Relaxed structures: I41/amd YSi2(103) on P212121 BaGeO3(001)

3 cells of YSi2(103) on 4 of BaGeO3(001), with [33-1] along [210]; the film is strained by −2.3% and −3.9% in the plane and +4.0% along its normal. The learned potential PET-MAD placed the film on the substrate, for up to three pairs of terminations. DFT then relaxed up to 6 Å on each side of the interface, with the rest of the substrate held and the rest of the film rigid, and the same atoms of each slab alone.

The interface (24 Ba, 24 Ge, 72 O, 48 Si and 24 Y atoms), relaxed in r2SCAN+rVV10:
192
Lattice="9.1875 5.7 0 -9.1875 5.7 0 0 0 44.8" pbc="T T F"
O -8.109 5.239 6.987
O -3.515 5.239 6.987
O 1.078 5.239 6.987
O 5.672 5.239 6.987
Ba -1.291 1.008 7.391
Ba -5.884 6.708 7.391
Ba -1.291 6.708 7.391
Ba 3.303 6.708 7.391
O -3.519 2.298 7.919
O 1.075 2.298 7.919
O -3.519 7.998 7.919
O 1.075 7.998 7.919
Ge -3.809 3.985 8.102
Ge 0.785 3.985 8.102
Ge 5.378 3.985 8.102
Ge 0.784 9.685 8.102
O -5.606 4.011 8.441
O -1.013 4.011 8.441
O 3.581 4.011 8.441
O -1.013 9.711 8.441
O -3.312 4.425 9.803
O 1.282 4.425 9.803
O 5.875 4.425 9.803
O 1.281 10.125 9.803
Ge -6.128 4.561 10.07
Ge -1.535 4.561 10.07
Ge 3.059 4.561 10.07
Ge -1.535 10.261 10.07
O -5.834 6.267 10.155
O -1.24 6.267 10.155
O 3.354 6.267 10.155
O 7.947 6.267 10.155
Ba 0.997 1.796 10.875
Ba -3.597 7.497 10.875
Ba 0.997 7.497 10.875
Ba 5.591 7.497 10.875
O -1.189 3.496 11.375
O 3.405 3.496 11.375
O -1.189 9.196 11.375
O 3.405 9.196 11.375
O -8.018 6.344 13.249
O -3.424 6.344 13.249
O 1.17 6.344 13.249
O 5.763 6.344 13.249
Ba -5.634 4.665 13.725
Ba -1.04 4.665 13.725
Ba 3.554 4.665 13.725
Ba -1.04 10.365 13.725
O -3.398 3.449 14.379
O 1.196 3.449 14.379
O -3.398 9.149 14.379
O 1.196 9.149 14.379
Ge 1.488 1.754 14.528
Ge -3.106 7.454 14.528
Ge 1.488 7.454 14.528
Ge 6.081 7.454 14.528
O -1.322 1.648 14.846
O -5.915 7.348 14.846
O -1.322 7.348 14.846
O 3.272 7.348 14.846
O 0.975 1.202 16.17
O -3.618 6.902 16.17
O 0.975 6.902 16.17
O 5.569 6.902 16.17
Ge -0.809 1.097 16.488
Ge -5.403 6.797 16.488
Ge -0.809 6.797 16.488
Ge 3.784 6.797 16.488
O -5.695 5.101 16.637
O -1.101 5.101 16.637
O 3.493 5.101 16.637
O 8.086 5.101 16.637
Ba -3.337 3.885 17.291
Ba 1.257 3.885 17.291
Ba 5.851 3.885 17.291
Ba 1.257 9.585 17.291
O -1.127 2.206 17.768
O 3.466 2.206 17.768
O -1.127 7.906 17.768
O 3.466 7.906 17.768
O 5.938 4.938 19.727
O -3.41 4.962 19.662
O 1.001 5.032 19.651
O 0.908 10.745 19.689
Ba -1.283 1.014 20.047
Ba -1.297 6.64 20.086
Ba -5.754 6.716 20.122
Ba 3.264 6.723 20.155
O 1.173 2.208 20.67
O 5.656 7.835 20.766
O 0.927 8.006 20.782
Ge -3.805 3.83 20.903
Ge 0.782 3.872 20.903
O -3.417 7.934 20.965
Ge 0.656 9.695 21.025
Ge 5.517 3.942 21.07
O -5.592 3.977 21.093
O 3.717 4.104 21.153
O -0.981 3.752 21.327
O -1.008 9.995 21.684
O 1.326 4.431 22.502
O -3.292 4.342 22.554
O 1.351 10.191 22.594
Ge -6.044 4.438 22.8
Ge 3.123 4.464 22.844
O 5.909 4.499 22.78
O -1.211 6.207 22.81
Ge -1.518 4.527 22.863
O -5.731 6.127 22.862
O 3.396 6.16 22.971
Ba 1.184 1.6 23.425
Ge -1.579 10.116 23.404
Ba 1.115 7.405 23.481
Ba -3.644 7.276 23.723
O 3.388 3.123 23.845
Ba 5.503 7.428 23.792
O 3.421 8.855 23.865
O 7.941 5.919 24.238
O -1.214 3.573 24.275
O -1.334 8.72 24.417
Si 1.348 9.968 26.197
Si 1.206 6.025 26.304
Si 1.265 2.311 26.411
Y -0.999 4.124 26.392
Y 8.217 6.073 26.572
Si -4.21 4.219 26.69
Y -0.953 8.113 26.664
Si 4.998 6.096 26.828
Si -4.168 8.016 26.93
Si -3.094 2.331 27.492
Si -3.029 6.077 27.452
Si 6.116 4.226 27.578
Y 2.936 4.197 27.821
Y -6.212 6.12 27.825
Y 2.913 8 27.763
Si 0.711 9.941 28.385
Si 0.659 2.315 28.548
Si 0.664 6.071 28.482
Si -1.534 2.312 29.245
Si -1.458 9.93 29.245
Si -1.515 6.093 29.251
Y -3.652 4.207 29.993
Si 2.391 6.117 30.034
Y 5.542 6.109 30.019
Y -3.623 8.021 30.034
Si 2.39 9.905 30.017
Si 2.41 2.309 30.073
Si 3.417 4.22 30.83
Si -5.758 6.098 30.821
Y 0.283 8.017 30.838
Si 3.421 8.012 30.812
Y 0.286 0.401 30.859
Y 0.278 4.216 30.865
Si -1.893 2.322 31.555
Si -1.893 6.122 31.555
Si -1.893 9.923 31.555
Si 5.136 4.196 32.397
Si -4.052 6.096 32.397
Si 5.136 7.996 32.397
Si -0.122 2.306 33.074
Y 2.954 2.304 33.112
Y -6.234 4.204 33.112
Si -0.122 6.106 33.074
Y 2.954 6.104 33.112
Si -0.122 9.906 33.074
Y -2.246 4.207 33.917
Y 6.941 6.107 33.917
Y -2.246 8.007 33.917
Si 0.817 4.206 33.962
Si -8.37 6.106 33.962
Si 0.817 8.006 33.962
Si 4.747 4.209 34.678
Si -4.44 6.109 34.678
Si 4.747 8.009 34.678
Si 2.543 4.206 35.515
Si -6.645 6.106 35.515
Si 2.543 8.006 35.515
Si -2.724 2.303 36.288
Y 0.347 2.305 36.268
Si 6.463 4.203 36.288
Si -2.724 6.103 36.288
Y 0.346 6.105 36.268
Y 0.347 9.905 36.268
Y -4.93 4.204 36.942
Y 4.258 6.104 36.942
Y -4.93 8.004 36.942
Si -1.822 4.203 37.27
Si 7.366 6.103 37.27
Si -1.822 8.003 37.27
Si 2.155 4.205 37.779
Si -7.032 6.105 37.779
Si 2.155 8.005 37.779

The strained slab of I41/amd YSi2(103) alone (48 Si and 24 Y atoms), relaxed in r2SCAN+rVV10:
72
Lattice="9.1875 5.7 0 -9.1875 5.7 0 0 0 25.6" pbc="T T F"
Si 1.14 2.315 7.04
Si 1.14 6.115 7.04
Si 1.14 9.915 7.04
Si -4.151 4.214 7.548
Si 5.037 6.114 7.548
Si -4.151 8.014 7.548
Y -0.988 4.214 7.896
Y 8.199 6.114 7.896
Y -0.988 8.014 7.896
Si -3.16 2.314 8.407
Si 6.028 4.214 8.407
Si -3.16 6.114 8.407
Y 2.924 4.214 8.561
Y -6.264 6.114 8.561
Y 2.924 8.014 8.561
Si 0.706 2.314 9.283
Si 0.706 6.114 9.283
Si 0.706 9.914 9.283
Si -1.509 2.312 10.094
Si -1.509 6.112 10.094
Si -1.51 9.912 10.094
Si 2.42 2.313 10.84
Si -6.768 4.213 10.84
Y -3.658 4.214 10.85
Si 2.42 6.113 10.84
Y 5.529 6.114 10.85
Y -3.658 8.014 10.85
Si 3.405 4.213 11.65
Si -5.782 6.113 11.65
Si 3.405 8.013 11.65
Y 0.295 0.414 11.683
Y 0.295 4.214 11.683
Y 0.295 8.014 11.683
Si -1.893 2.325 12.386
Si -1.893 6.125 12.386
Si -1.893 9.925 12.386
Si 5.135 4.198 13.228
Si -4.052 6.098 13.228
Si 5.135 7.998 13.228
Si -0.122 2.309 13.905
Y 2.954 2.307 13.944
Y -6.234 4.207 13.944
Si -0.122 6.109 13.905
Y 2.953 6.107 13.944
Si -0.122 9.909 13.905
Y -2.247 4.21 14.748
Y 6.941 6.11 14.748
Y -2.247 8.01 14.748
Si 0.817 4.208 14.793
Si -8.37 6.108 14.793
Si 0.817 8.008 14.793
Si 4.747 4.212 15.509
Si -4.441 6.112 15.509
Si 4.747 8.012 15.509
Si 2.543 4.209 16.346
Si -6.645 6.109 16.346
Si 2.543 8.009 16.346
Si -2.725 2.305 17.119
Y 0.346 2.307 17.1
Si 6.463 4.205 17.119
Si -2.725 6.106 17.119
Y 0.346 6.107 17.1
Y 0.346 9.907 17.1
Y -4.93 4.207 17.774
Y 4.257 6.107 17.774
Y -4.93 8.007 17.774
Si -1.822 4.205 18.101
Si 7.366 6.106 18.101
Si -1.822 8.005 18.101
Si 2.155 4.208 18.61
Si -7.033 6.108 18.61
Si 2.155 8.008 18.61
